Relaxed structures from a DFT study of these cases:
- an O vacancy with added NH near the interface of amorphous SiO2 on amorphous InGaZnO4
- an O vacancy near the interface of amorphous SiO2 on amorphous InGaZnO4

They can include metastable forms and reference structures, such as a clean host or a free molecule. Learned potentials proposed many of the starting structures, and made any amorphous part.

A periodic cell (Ga20HIn20NO149Si35Zn20, charge +3, net moment 1 μB), relaxed in r2SCAN:
246
Lattice="11 0 0 0 11 0 0 0 26.3236" pbc="T T T"
O 6.816 4.511 0.003
Si 9.372 10.058 0.121
O 7.697 10.036 0.18
O 4.588 10.285 0.183
O 6.697 1.851 0.359
Zn 8.76 2.088 0.53
Zn 0.468 5.713 0.526
O 1.605 7.383 0.527
O 9.926 0.52 0.611
O 1.992 2.336 0.634
O 4.578 3.668 0.611
Ga 6.252 0.116 0.694
O 1.92 10.257 0.652
In 5.378 5.768 0.959
O 9.564 5.904 1.064
O 6.694 7.418 1.089
O 10.008 8.95 1.128
In 0.896 0.798 1.597
Zn 2.912 3.582 1.923
In 8.637 7.503 1.887
Ga 0.958 8.619 1.875
O 9.003 3.125 2.136
O 1.047 4.639 2.137
Zn 4.202 9.756 2.171
O 5.959 10.769 2.453
O 4.349 5.513 2.711
Ga 10.615 3.627 2.82
O 2.748 8.577 2.796
O 0.002 7.409 3.038
O 0.615 10.202 3.045
O 3.322 0.186 3.179
O 0.389 1.994 3.229
O 6.009 2.836 3.196
Zn 7.815 2.368 3.406
O 3.331 2.942 3.677
Zn 3.728 7.119 3.686
O 8.138 8.485 3.667
Ga 5.438 4.475 3.823
Zn 0.873 5.834 3.793
Zn 7.212 10.163 3.879
In 4.922 1.235 3.959
O 6.975 5.588 3.986
Ga 2.188 10.075 4.089
O 8.408 0.753 4.303
O 10.334 4.501 4.475
O 5.199 8.12 4.489
In 10.552 0.66 4.618
In 9.958 8.114 4.7
O 2.43 6.202 4.853
Zn 6.844 7.313 5
Ga 2.532 2.245 5.145
O 5.905 10.751 5.22
O 1.668 0.621 5.389
In 8.385 4.875 5.375
O 4.796 4.642 5.54
O 2.643 9.108 5.615
O 10.621 9.817 5.576
O 7.196 3.158 5.692
O 8.595 6.933 5.894
O 4.202 1.836 5.977
O 0.177 6.981 6.036
Zn 4.904 9.226 6.041
Ga 3.125 5 6.199
O 10.046 1.885 6.297
O 1.842 3.575 6.309
Zn 10.863 3.674 6.334
In 7.893 1.329 6.426
Ga 1.894 7.551 6.35
Ga 5.576 3.498 6.806
O 6.26 7.902 7.054
In 1.939 10.478 7.244
O 9.417 4.758 7.296
O 3.019 6.432 7.327
Zn 9.883 9.995 7.288
O 8.037 10.47 7.301
Ga 10.001 6.622 7.447
Ga 4.464 0.902 7.649
O 6.079 1.776 7.722
O 4.228 10.073 7.653
O 6.54 4.854 7.816
O 3.965 3.857 7.924
Ga 7.549 8.831 7.965
O 1.512 8.571 8.062
O 2.712 1.183 8.337
O 9.346 8.218 8.286
O 0.178 10.955 8.328
Zn 10.331 1.679 8.357
Ga 2.375 3.005 8.448
O 8.45 2.193 8.526
Zn 5.764 6.575 8.478
Ga 7.954 4.004 8.669
O 0.337 6.142 8.734
O 0.539 3.221 8.758
In 2.32 6.877 9.256
Zn 0.086 9.147 9.415
Ga 6.727 1.463 9.527
O 4.363 7.589 9.49
O 6.868 9.171 9.647
Ga 10.789 4.67 9.657
O 4.969 0.644 9.818
Zn 4.817 4.126 9.794
In 4.78 9.55 9.87
O 8.964 4.868 9.975
O 6.582 3.279 10.064
O 3.076 3.003 10.284
N 3.626 5.592 10.523
O 6.442 6.311 10.492
O 10.18 10.26 10.74
In 3.044 1.001 10.849
O 1.179 8.029 10.767
H 1.809 8.817 10.9
O 7.603 0.735 10.994
O 2.908 9.902 11.014
In 8.258 9.644 11.074
O 0.599 5.004 11.295
Ga 8.036 5.892 11.265
O 9.858 2.506 11.419
Ga 4.888 6.738 11.422
Zn 2.445 4.287 11.53
Ga 10.55 0.807 11.688
O 9.082 7.327 11.731
O 1.272 1.401 11.915
In 7.846 2.698 11.868
O 4.962 8.521 12.146
In 0.272 6.9 12.365
O 5.769 2.573 12.567
Zn 10.78 3.793 12.628
O 7.677 4.67 12.611
O 3.649 0.966 12.994
In 2.97 9.14 13.033
O 7.729 9.466 13.064
O 4.687 5.81 13.161
O 2.338 7.075 13.314
O 10.018 0.034 13.351
O 2.461 4.392 13.411
Si 5.098 1.418 13.542
O 10.359 5.478 13.637
O 6 0.107 13.741
Zn 8.679 7.827 13.657
O 10.604 8.391 13.687
Ga 5.926 9.127 13.675
Zn 7.997 0.233 13.876
In 6.055 4.349 13.921
Si 3.184 5.758 13.903
In 1.777 1.515 13.984
O 8.308 2.116 14.04
O 1.443 10.287 13.974
O 10.974 2.631 14.153
Si 10.87 9.896 14.177
O 6.742 7.653 14.491
O 5.094 2.57 14.71
O 4.247 9.204 14.693
Si 9.579 2.54 14.995
Si 9.921 5.438 15.196
O 8.799 6.626 15.423
O 3.492 5.766 15.498
O 9.245 4.02 15.553
O 6.526 5.217 15.643
Si 7.151 6.668 15.726
O 10.281 9.977 15.686
O 2.451 1.895 15.819
O 0.205 5.706 16.107
O 9.828 1.511 16.207
Si 4.178 9.689 16.272
O 5.431 10.688 16.387
O 7.93 10.82 16.565
O 2.823 10.447 16.678
Si 9.542 10.997 16.703
O 4.464 3.744 16.97
Si 3.683 5.154 17.009
Si 2.587 1.009 17.147
O 6.825 7.335 17.151
O 4.419 8.456 17.245
Si 6.567 0.242 17.378
O 6.373 1.845 17.474
O 2.2 4.975 17.645
Si 0.678 5.525 17.637
Si 5.011 2.602 17.971
O 4.596 6.072 17.996
Si 5.435 7.446 17.992
O 1.277 1.098 18.072
O 3.845 1.48 18.064
O 10.048 10.736 18.195
O 0.616 7.003 18.294
O 10.668 4.535 18.43
O 6.509 10.554 18.838
Si 0.017 0.764 19.008
O 10.1 2.071 19.246
O 5.363 3.241 19.41
O 5.892 8.04 19.432
Si 10.382 3.583 19.711
O 2.628 8.032 19.679
Si 1.133 7.403 19.76
Si 5.914 9.581 19.99
O 4.364 9.9 20.346
O 0.501 0.119 20.391
O 3.155 4.249 20.412
O 0.168 8.499 20.453
O 0.702 3.513 20.636
O 9.125 4.112 20.607
Si 4.714 3.966 20.683
O 1.19 6.071 20.668
Si 3.346 8.788 20.925
O 5.398 5.414 20.963
Si 1.754 4.626 21.095
Si 0.658 9.801 21.297
O 6.721 9.753 21.371
O 4.065 7.652 21.843
O 2.196 9.561 21.759
O 4.88 3.041 22.003
Si 8.79 4.002 22.183
Si 5.053 6.422 22.179
O 7.461 3.141 22.486
O 6.461 7.046 22.648
O 10.793 9.98 22.629
O 1.913 4.653 22.698
O 6.043 0.889 22.836
O 10.09 3.4 22.937
O 8.593 5.476 22.872
O 8.921 8.138 22.879
Si 6.729 10.43 22.857
Si 6.053 2.487 22.962
Si 7.946 6.911 23.231
O 8.302 10.689 23.188
O 4.379 5.514 23.378
Si 9.457 9.591 23.397
Si 2.928 4.968 23.892
O 6.037 9.532 24.004
O 5.72 2.898 24.505
Si 10.509 3.376 24.495
O 0.67 2.267 24.709
O 2.952 3.584 24.767
O 2.349 6.213 24.769
O 7.765 6.899 24.863
O 2.896 0.81 25.029
O 2.848 8.964 24.997
O 9.818 9.587 24.975
O 10.841 4.844 25.151
Si 2.175 2.27 25.328
O 9.087 3.069 25.273
In 6.272 8.331 25.586
In 8.69 5.172 25.697
Si 2.78 7.473 25.683
Si 3.048 10.376 25.797
Si 5.877 3.177 26.084
O 4.347 7.228 26.145

A periodic cell (Ga20HIn20NO149Si35Zn20, charge +4), relaxed in r2SCAN:
246
Lattice="11 0 0 0 11 0 0 0 26.3236" pbc="T T T"
Si 9.315 10.091 0.096
O 4.734 10.26 0.144
O 7.63 9.961 0.18
O 6.746 1.883 0.435
O 9.754 0.552 0.525
Zn 0.469 5.794 0.513
O 1.569 7.47 0.529
Zn 8.841 2.158 0.606
O 4.673 3.735 0.594
Ga 6.287 0.147 0.74
O 2.188 2.487 0.743
O 2.072 10.382 0.849
In 5.42 5.786 0.878
O 9.557 6.026 0.96
O 6.603 7.493 1.166
O 10.016 9.047 1.161
In 8.604 7.58 1.827
Ga 0.953 8.77 1.846
Zn 3.059 3.854 1.952
O 1.101 4.73 2.129
In 1.942 1.007 2.206
O 9.085 3.256 2.171
O 6.091 10.797 2.524
O 4.349 5.407 2.671
Zn 4.671 9.383 2.673
Ga 10.746 3.619 2.825
O 2.793 8.466 2.835
O 0.032 7.537 3.084
O 6.023 2.846 3.196
O 0.758 10.238 3.2
O 0.486 2.026 3.32
Zn 7.88 2.534 3.441
O 3.55 10.944 3.364
O 3.171 2.549 3.479
O 8.165 8.542 3.626
Zn 0.864 5.929 3.73
Zn 3.747 6.988 3.684
Ga 5.595 4.529 3.776
Zn 7.499 10.318 3.822
O 7.058 5.643 3.909
In 5.084 1.202 4.047
Ga 2.307 9.82 4.138
O 8.586 0.903 4.201
O 5.169 8.239 4.323
O 10.437 4.568 4.461
In 10.678 0.623 4.633
In 9.966 8.236 4.737
Zn 6.883 7.423 4.842
O 2.449 6.105 4.874
Ga 2.592 2.188 5.196
In 8.474 4.954 5.334
O 6.302 10.898 5.315
O 1.736 0.564 5.47
O 4.835 4.586 5.463
O 7.365 3.178 5.589
O 2.583 9.031 5.74
O 8.617 6.972 5.846
O 10.059 9.989 5.769
O 4.273 1.841 5.97
Zn 5.146 9.339 6.001
O 0.178 7.169 6.121
Zn 10.939 3.728 6.246
Ga 1.952 7.409 6.235
In 7.972 1.211 6.312
O 10.183 1.916 6.287
O 1.935 3.553 6.333
Ga 3.232 4.958 6.288
Ga 5.736 3.516 6.729
O 6.274 7.97 7.031
O 9.522 4.803 7.266
In 2.117 10.517 7.302
O 2.98 6.421 7.379
Ga 9.965 6.704 7.472
O 6.22 1.868 7.596
O 4.292 10.142 7.571
Ga 4.623 0.956 7.737
O 6.646 4.889 7.737
Zn 9.987 9.939 7.687
O 4.094 3.985 7.928
O 7.958 10.722 7.904
Ga 7.492 8.896 8.051
Zn 10.528 1.781 8.27
Zn 5.69 6.546 8.331
O 9.22 8.234 8.278
O 0.35 0.063 8.434
O 2.862 1.3 8.396
O 8.666 2.233 8.402
O 1.572 8.791 8.363
Ga 2.509 3.113 8.46
Ga 8.06 3.989 8.587
O 0.688 3.318 8.848
O 0.305 6.254 8.77
Ga 7.133 1.202 9.254
In 2.223 7.059 9.274
O 4.391 7.516 9.458
Ga 10.781 4.753 9.64
O 5.214 0.614 9.675
Zn 5.146 3.945 9.846
O 6.857 8.895 9.79
In 4.801 9.529 9.845
O 6.843 3.073 9.912
O 8.941 4.969 9.899
Zn 0.9 9.691 9.97
O 3.35 3.181 10.295
O 6.117 5.776 10.501
In 3.223 1.154 10.845
O 2.894 10.129 10.762
O 10.349 10.341 10.84
O 7.816 0.57 10.88
N 3.015 5.907 10.88
O 1.308 8.106 11.138
In 8.419 9.485 11.061
Ga 7.871 5.77 11.228
O 9.767 2.537 11.413
O 0.434 4.967 11.369
Ga 4.738 6.65 11.393
Zn 2.224 4.136 11.502
H 2.493 6.383 11.626
O 8.845 7.28 11.709
Ga 10.602 0.93 11.803
O 1.308 1.709 11.828
In 7.73 2.53 11.819
O 4.775 8.454 12.033
O 5.699 2.5 12.369
In 0.111 6.929 12.396
Zn 10.413 3.891 12.64
O 7.667 4.549 12.592
In 2.688 9.014 12.748
O 3.571 1.067 12.972
O 7.599 9.445 13.002
O 4.553 5.644 13.12
O 9.882 0.085 13.352
O 2.39 4.153 13.437
O 2.179 6.862 13.398
Si 5.053 1.475 13.501
O 5.899 0.097 13.621
Ga 5.732 9.137 13.56
O 10.199 5.534 13.677
Zn 8.493 7.827 13.672
O 10.378 8.438 13.662
O 1.322 10.272 13.714
Zn 7.875 0.171 13.908
In 1.868 2 13.923
In 5.987 4.186 13.892
Si 3.081 5.582 13.925
O 8.161 2.08 14.043
O 10.802 2.673 14.088
Si 10.795 9.939 14.118
O 6.554 7.625 14.376
O 4.042 9.202 14.498
O 5.017 2.51 14.728
Si 9.432 2.544 14.983
Si 9.739 5.458 15.236
O 8.608 6.647 15.422
O 9.065 4.026 15.525
O 3.374 5.606 15.504
O 6.365 5.203 15.567
Si 6.943 6.667 15.65
O 10.325 10.053 15.672
O 2.144 2.012 15.899
Si 4.016 9.669 16.085
O 9.722 1.556 16.212
O 0.014 5.696 16.16
O 5.356 10.559 16.245
O 7.864 10.793 16.387
O 2.705 10.512 16.476
Si 9.473 0.017 16.651
Si 3.54 5.075 17.037
O 6.578 7.36 17.045
Si 2.437 0.997 17.11
O 4.397 3.721 17.053
O 4.17 8.433 17.09
Si 6.479 0.162 17.226
O 6.266 1.758 17.375
O 2.046 4.868 17.633
Si 0.554 5.497 17.669
Si 5.195 7.475 17.898
O 3.738 1.417 17.988
Si 4.939 2.512 17.959
O 4.385 6.086 17.983
O 1.177 0.979 18.112
O 9.867 10.766 18.178
O 0.596 6.985 18.297
O 10.535 4.553 18.5
O 6.463 10.489 18.692
Si 10.875 0.729 19.028
O 10.027 2.077 19.291
O 5.697 8.057 19.325
O 5.328 3.074 19.426
O 2.614 8.089 19.632
Si 1.159 7.377 19.748
Si 10.302 3.586 19.779
Si 5.854 9.587 19.89
O 4.337 9.97 20.324
O 0.327 0.048 20.405
O 3.099 4.01 20.416
O 0.166 8.414 20.491
O 1.322 6.028 20.613
O 0.629 3.512 20.685
Si 4.677 3.856 20.673
O 9.085 4.132 20.723
O 5.241 5.367 20.866
Si 3.333 8.833 20.888
Si 1.758 4.561 21.102
O 6.722 9.747 21.238
Si 0.615 9.745 21.309
O 2.176 9.594 21.723
O 4.066 7.683 21.783
O 4.931 3.027 22.038
Si 5.013 6.407 22.083
Si 8.805 3.959 22.303
O 6.489 6.942 22.44
O 7.513 3.043 22.568
O 1.926 4.659 22.704
O 10.795 9.88 22.675
O 6.039 0.826 22.818
Si 6.721 10.364 22.755
O 8.912 8.04 22.874
Si 6.078 2.419 22.988
O 10.142 3.382 23.01
O 8.55 5.396 23.104
O 8.293 10.604 23.111
Si 7.859 6.887 23.244
O 4.374 5.564 23.348
Si 9.428 9.498 23.394
O 6.043 9.384 23.835
Si 2.931 5.026 23.896
O 5.754 2.823 24.535
Si 10.593 3.393 24.562
O 2.34 6.297 24.744
O 0.761 2.32 24.835
O 2.994 3.672 24.811
O 7.576 6.949 24.859
O 9.725 9.493 24.982
O 10.901 4.902 25.147
O 2.833 9.061 25.091
O 3 0.883 25.175
Si 2.272 2.344 25.439
O 9.172 3.139 25.355
In 8.711 5.255 25.575
In 6.157 8.448 25.619
Si 2.756 7.54 25.695
Si 3.143 10.434 25.927
Si 5.961 3.185 26.087
O 4.312 7.251 26.162
O 6.899 4.526 26.294

A periodic cell (Ga20HIn20NO149Si35Zn20, charge +4), relaxed in r2SCAN:
246
Lattice="11 0 0 0 11 0 0 0 26.3236" pbc="T T T"
Si 9.378 10.152 0.11
O 7.715 10.107 0.253
O 4.683 10.29 0.285
O 6.744 1.906 0.403
Zn 0.556 5.771 0.441
Zn 8.767 2.168 0.504
O 1.689 7.426 0.543
O 9.945 0.615 0.58
O 4.663 3.726 0.632
O 2.033 2.431 0.707
O 1.926 10.335 0.741
Ga 6.264 0.185 0.778
In 5.508 5.809 0.989
O 9.656 6.001 0.955
O 6.783 7.483 1.121
O 10.116 9.082 1.093
In 0.85 0.907 1.593
In 8.78 7.596 1.819
Ga 1.017 8.742 1.827
Zn 2.967 3.728 1.93
O 9.096 3.249 2.066
O 1.105 4.772 2.122
O 6.116 10.913 2.566
O 4.293 5.579 2.659
Zn 4.57 9.643 2.669
Ga 10.696 3.724 2.779
O 2.726 8.693 2.813
O 10.964 7.599 3.041
O 0.621 10.358 3.147
O 6.033 2.91 3.247
O 0.502 2.129 3.261
Zn 7.869 2.565 3.319
O 3.56 0.208 3.444
Zn 3.691 7.186 3.615
O 8.193 8.623 3.554
Zn 0.821 6.009 3.699
O 3.406 3.199 3.753
Ga 5.311 4.508 3.82
O 6.878 5.619 3.843
Zn 7.5 10.38 3.847
In 5.144 1.293 4.144
Ga 2.238 10.137 4.069
O 8.56 0.997 4.216
O 5.132 8.403 4.256
O 10.335 4.655 4.398
Zn 6.818 7.469 4.561
In 10.643 0.757 4.662
In 9.938 8.317 4.746
O 2.359 6.365 4.83
Ga 2.614 2.324 5.113
In 8.315 5.006 5.25
O 6.309 10.974 5.373
O 1.706 0.771 5.467
O 4.806 4.809 5.611
O 2.496 9.235 5.645
O 7.235 3.256 5.743
O 8.515 7.029 5.758
O 10.131 10.059 5.789
Ga 3.075 5.169 6.045
Zn 5.099 9.452 5.974
O 4.239 2.004 6.091
O 0.14 7.185 6.086
Zn 10.821 3.816 6.159
O 10.154 2.018 6.281
O 1.887 3.706 6.342
In 7.928 1.292 6.354
Ga 1.866 7.694 6.401
Ga 5.586 3.531 6.798
O 6.076 8.089 7.076
O 9.406 4.857 7.185
O 3.093 6.531 7.329
In 2.017 10.633 7.266
Ga 9.863 6.73 7.382
O 4.173 10.234 7.613
O 6.166 1.867 7.695
Zn 9.883 9.983 7.715
Ga 4.545 1.041 7.862
O 6.449 4.907 7.897
Zn 5.164 6.588 7.878
O 7.912 10.706 7.933
O 1.579 8.73 8.132
Ga 7.387 8.87 8.085
Ga 2.377 3.252 8.224
O 4.036 4.019 8.175
O 9.129 8.219 8.248
Zn 10.498 1.805 8.268
O 0.315 0.072 8.435
O 8.619 2.25 8.385
O 2.779 1.466 8.523
Ga 8.022 4.021 8.526
O 0.344 6.214 8.632
O 0.665 3.323 8.92
Ga 7.131 1.257 9.29
In 2.103 7.097 9.298
Ga 10.739 4.794 9.586
O 4.176 7.325 9.639
Zn 5.397 4.363 9.668
O 5.057 0.671 9.77
O 8.931 5.061 9.756
O 6.711 8.925 9.825
In 4.682 9.55 9.777
O 6.826 3.112 9.956
Zn 0.893 9.72 9.965
O 6.334 5.964 10.665
O 2.795 10.127 10.698
In 3.136 1.188 10.756
O 3.146 3.509 10.847
O 10.263 10.273 10.836
O 7.69 0.583 10.934
O 1.389 8.019 11.087
In 8.316 9.518 11.079
O 0.332 5.039 11.309
Ga 8.057 5.793 11.252
Ga 4.948 6.867 11.306
O 9.663 2.493 11.396
N 4.244 4.194 11.385
Ga 10.432 0.888 11.728
O 8.997 7.329 11.683
O 1.207 1.604 11.789
In 7.594 2.584 11.834
Zn 1.408 3.555 11.768
O 4.712 8.536 12.018
H 4.702 3.586 12.107
O 3.869 5.427 12.159
In 0.161 6.915 12.361
O 8.098 4.507 12.541
Zn 10.001 3.967 12.679
In 2.648 9.006 12.719
O 3.525 1.084 12.842
O 5.78 2.57 12.867
O 7.633 9.34 13.097
O 9.831 0.088 13.374
O 2.157 6.829 13.393
O 5.898 10.99 13.441
Si 4.967 1.308 13.544
O 2.19 3.978 13.518
Ga 5.745 9.068 13.547
Zn 8.626 7.785 13.623
Si 2.858 5.416 13.75
O 10.515 8.455 13.67
O 1.327 10.383 13.724
O 10.367 5.566 13.765
Zn 7.856 0.13 13.912
In 1.761 1.706 14.006
O 10.723 2.613 14.045
O 6.303 7.339 14.067
Si 10.795 9.972 14.123
O 8.063 2.045 14.441
O 4.033 9.236 14.467
O 4.741 1.82 15.036
Si 9.522 2.533 15.117
In 6.313 3.098 15.218
O 3.603 5.479 15.186
Si 9.739 5.505 15.241
O 8.498 6.61 15.233
O 6.377 5.033 15.441
Si 6.817 6.539 15.383
O 9.136 4.04 15.608
O 10.362 10.076 15.688
O 1.953 2.02 15.964
Si 4.027 9.683 16.055
O 10.888 5.881 16.26
O 5.457 10.435 16.274
O 9.851 1.567 16.354
O 2.755 10.581 16.411
O 7.929 10.838 16.446
Si 9.545 0.015 16.719
O 6.473 7.369 16.721
Si 3.627 5.071 16.792
O 4.487 3.687 16.915
Si 2.406 1.012 17.118
O 4.069 8.434 17.055
Si 6.521 0.151 17.234
O 6.267 1.804 17.275
O 2.109 4.915 17.32
Si 0.625 5.505 17.637
Si 5.2 7.491 17.729
O 4.447 6.061 17.776
O 3.725 1.438 17.998
Si 4.899 2.516 17.959
O 1.243 0.855 18.21
O 9.914 10.695 18.238
O 0.705 6.934 18.365
O 10.724 4.459 18.476
O 6.481 10.625 18.747
Si 10.921 0.664 19.094
O 5.805 8.095 19.116
O 10.079 2.027 19.301
O 5.347 3.122 19.373
O 2.691 7.962 19.708
Si 10.406 3.53 19.768
Si 1.211 7.321 19.83
Si 5.892 9.57 19.844
O 4.364 9.907 20.25
O 3.151 4.081 20.386
O 0.329 0.027 20.5
O 0.239 8.4 20.532
O 0.718 3.428 20.696
Si 4.722 3.885 20.66
O 9.169 4.118 20.661
O 1.275 5.98 20.716
O 5.329 5.377 20.866
Si 3.402 8.788 20.907
Si 1.796 4.521 21.136
O 6.71 9.684 21.228
Si 0.694 9.723 21.363
O 2.266 9.58 21.732
O 4.177 7.685 21.82
O 4.963 3.008 21.992
Si 5.101 6.392 22.111
Si 8.858 3.967 22.242
O 7.534 3.093 22.519
O 6.564 6.938 22.481
O 2.005 4.583 22.73
Si 6.799 10.368 22.723
O 6.113 0.835 22.782
O 10.928 9.831 22.759
O 10.184 3.363 22.945
O 8.982 8.07 22.872
O 8.391 10.636 22.942
Si 6.12 2.431 22.963
O 8.654 5.413 23.015
Si 7.968 6.881 23.23
O 4.444 5.517 23.343
Si 9.487 9.541 23.363
Si 3.003 4.996 23.912
O 6.194 9.444 23.898
O 5.768 2.84 24.508
Si 10.61 3.383 24.502
O 2.438 6.281 24.747
O 0.77 2.279 24.757
O 3.032 3.646 24.841
O 7.713 6.924 24.847
O 9.702 9.634 24.961
O 10.949 4.863 25.116
O 2.933 9.039 25.1
O 3.011 0.868 25.181
O 9.17 3.114 25.257
Si 2.264 2.325 25.405
In 8.757 5.218 25.616
In 6.299 8.411 25.617
Si 2.874 7.517 25.707
Si 3.138 10.425 25.947
Si 5.93 3.213 26.073
O 4.438 7.241 26.154
O 6.889 4.538 26.278

A periodic cell (Ga20HIn20NO149Si35Zn20, charge +4), relaxed in r2SCAN:
246
Lattice="11 0 0 0 11 0 0 0 26.3236" pbc="T T T"
Si 9.38 10.093 0.128
O 4.781 10.241 0.106
O 7.689 9.933 0.262
O 6.785 1.856 0.475
Zn 8.917 2.121 0.511
Zn 0.495 5.776 0.505
O 1.616 7.446 0.531
O 9.849 0.532 0.57
O 4.707 3.692 0.612
O 2.176 2.462 0.745
Ga 6.32 0.112 0.759
In 5.431 5.758 0.874
O 9.588 6.018 0.942
O 2.131 10.35 0.859
O 6.585 7.483 1.159
O 10.093 9.014 1.151
In 8.609 7.597 1.699
Ga 0.978 8.738 1.841
Zn 3.061 3.829 1.935
O 9.163 3.251 2.085
In 1.939 0.972 2.2
O 1.144 4.726 2.15
O 6.049 10.751 2.537
O 4.327 5.395 2.674
Zn 4.631 9.36 2.692
Ga 10.784 3.603 2.804
O 2.81 8.441 2.872
O 0.101 7.519 3.105
Zn 7.88 2.46 3.192
O 6.027 2.782 3.224
O 0.763 10.222 3.202
O 0.562 2.043 3.396
O 3.515 10.921 3.409
O 3.21 2.542 3.482
O 8.181 8.517 3.528
Zn 3.735 6.956 3.739
Ga 5.545 4.459 3.758
O 7.037 5.548 3.788
Zn 0.917 5.918 3.754
Zn 7.485 10.278 3.814
O 8.546 0.896 4.113
In 5.072 1.15 4.065
Ga 2.284 9.782 4.181
O 10.45 4.566 4.44
O 5.171 8.204 4.388
In 10.631 0.598 4.589
Zn 6.888 7.355 4.569
In 9.944 8.199 4.682
O 2.439 6.156 4.991
Ga 2.523 2.14 5.143
In 8.464 4.908 5.21
O 6.299 10.844 5.347
O 1.678 0.519 5.499
O 4.801 4.583 5.463
O 7.321 3.211 5.646
O 9.94 9.968 5.709
O 8.528 6.936 5.77
O 2.608 9.001 5.797
O 4.191 1.754 5.951
O 0.115 7.19 6.149
Zn 5.175 9.26 6.078
In 7.942 1.215 6.22
O 10.106 1.894 6.224
Zn 10.883 3.682 6.203
O 1.907 3.515 6.344
Ga 3.2 4.97 6.305
Ga 1.882 7.445 6.43
Ga 5.746 3.565 6.726
O 9.443 4.775 7.213
In 2.116 10.493 7.325
Ga 9.805 6.677 7.379
O 6.172 8.013 7.368
O 6.196 1.881 7.567
O 2.754 6.266 7.563
Zn 10.056 9.858 7.609
Ga 4.592 0.983 7.67
O 4.311 10.135 7.684
O 6.634 4.906 7.787
O 4.093 3.897 7.898
O 7.924 10.793 7.905
Ga 7.498 9.007 8.121
Zn 10.487 1.708 8.194
O 9.168 8.234 8.236
Ga 2.412 3.125 8.342
O 1.564 8.681 8.32
O 0.344 0.018 8.405
O 2.835 1.317 8.411
O 8.661 2.244 8.444
Ga 8.057 3.979 8.53
Zn 6.149 6.558 8.609
O 0.612 3.282 8.823
O 0.023 6.223 8.813
Ga 7.17 1.215 9.172
In 1.823 6.918 9.375
O 4.237 7.543 9.564
O 5.183 0.77 9.691
Zn 5.006 3.688 9.725
Ga 10.678 4.645 9.652
O 6.773 3.156 9.873
O 8.876 4.945 9.902
O 6.894 8.998 9.898
In 4.92 9.695 9.875
Zn 0.961 9.715 9.958
O 3.168 3.338 10.258
N 3.743 6.797 10.443
O 2.913 10.204 10.633
In 3.221 1.262 10.696
O 6.322 6.222 10.672
O 7.792 0.593 10.834
O 10.422 10.319 10.934
In 8.451 9.61 11.18
O 0.453 5.037 11.313
Ga 8.021 5.818 11.298
O 1.572 8.057 11.276
O 9.762 2.591 11.369
Zn 1.808 3.697 11.605
In 7.698 2.528 11.673
O 9.021 7.335 11.742
Ga 10.566 0.987 11.761
O 1.316 1.715 11.817
O 4.841 8.678 12.037
Ga 5.212 6.788 12.071
O 5.715 2.455 12.354
H 2.583 6.82 12.421
In 0.151 6.977 12.362
O 7.863 4.502 12.6
Zn 10.147 4.002 12.666
In 2.859 9.621 12.703
O 3.586 0.862 12.849
O 4.591 5.323 13.007
O 7.697 9.438 13.198
O 2.271 6.499 13.282
O 9.841 0.18 13.362
Si 5.021 1.421 13.435
O 2.442 3.841 13.429
O 5.962 0.109 13.585
Ga 5.805 9.233 13.594
O 10.275 5.648 13.725
Zn 8.724 7.909 13.683
O 10.601 8.549 13.676
O 1.324 10.574 13.775
Si 3.196 5.203 13.866
O 6.264 7.352 13.906
In 1.787 1.845 14.037
Zn 7.878 0.241 14.113
O 10.745 2.735 14.068
In 6.32 3.755 14.115
Si 10.81 10.087 14.132
O 8.073 2.21 14.169
O 4.049 9.262 14.487
O 4.899 2.341 14.728
Si 9.438 2.64 15.029
Si 9.69 5.581 15.237
O 8.447 6.715 15.221
Si 6.754 6.643 15.344
O 3.377 5.475 15.419
O 9.05 4.136 15.538
O 6.316 5.148 15.512
O 10.334 10.157 15.68
O 2.002 2.115 15.994
Si 3.979 9.75 16.082
O 10.862 5.912 16.245
O 5.391 10.527 16.245
O 9.726 1.652 16.259
O 7.877 10.885 16.339
O 2.692 10.651 16.36
O 6.331 7.557 16.586
Si 9.486 0.106 16.683
Si 3.515 5.069 17.001
Si 2.392 1.069 17.144
O 4.334 3.708 17.091
O 3.989 8.527 17.109
Si 6.483 0.206 17.216
O 6.235 1.794 17.333
O 2.001 4.979 17.566
Si 0.501 5.577 17.7
Si 5.133 7.557 17.724
O 4.409 6.132 17.834
O 3.726 1.401 18.017
Si 4.908 2.51 17.983
O 1.181 0.909 18.186
O 9.834 10.793 18.201
O 0.546 7.028 18.39
O 10.534 4.552 18.488
O 6.534 10.552 18.679
Si 10.865 0.718 19.09
O 5.813 8.085 19.096
O 10.024 2.08 19.303
O 5.354 3.056 19.436
O 2.634 8.055 19.656
Si 10.315 3.59 19.779
Si 1.176 7.37 19.825
Si 5.923 9.564 19.819
O 4.395 9.917 20.227
O 3.133 3.988 20.412
O 0.263 0.029 20.475
O 0.663 3.491 20.648
O 1.35 5.999 20.645
O 0.213 8.402 20.599
Si 4.711 3.841 20.689
O 9.111 4.154 20.724
O 5.263 5.361 20.86
Si 3.385 8.833 20.87
Si 1.789 4.525 21.108
O 6.759 9.68 21.188
Si 0.666 9.754 21.376
O 2.256 9.649 21.694
O 4.14 7.695 21.762
O 4.972 3.02 22.055
Si 5.052 6.397 22.087
Si 8.844 3.96 22.308
O 6.534 6.907 22.451
O 7.553 3.041 22.568
O 6.108 0.798 22.746
O 1.96 4.595 22.708
Si 6.795 10.332 22.702
O 10.904 9.844 22.776
O 8.961 8.026 22.888
Si 6.129 2.385 22.984
O 10.204 3.392 22.972
O 8.374 10.59 23.009
O 8.593 5.389 23.12
O 4.387 5.555 23.338
Si 7.902 6.88 23.264
Si 9.48 9.49 23.403
O 6.14 9.375 23.814
Si 2.95 5.008 23.898
O 5.8 2.741 24.546
Si 10.623 3.383 24.537
O 2.352 6.295 24.713
O 0.784 2.295 24.811
O 3.018 3.666 24.836
O 7.612 6.936 24.878
O 9.708 9.496 24.997
O 2.861 9.047 25.081
O 3.024 0.871 25.181
O 10.947 4.864 25.162
O 9.168 3.111 25.26
Si 2.283 2.328 25.438
In 8.748 5.21 25.575
In 6.175 8.44 25.596
Si 2.781 7.522 25.679
Si 3.18 10.417 25.918
Si 5.994 3.146 26.094
O 4.338 7.219 26.13
O 6.913 4.502 26.279
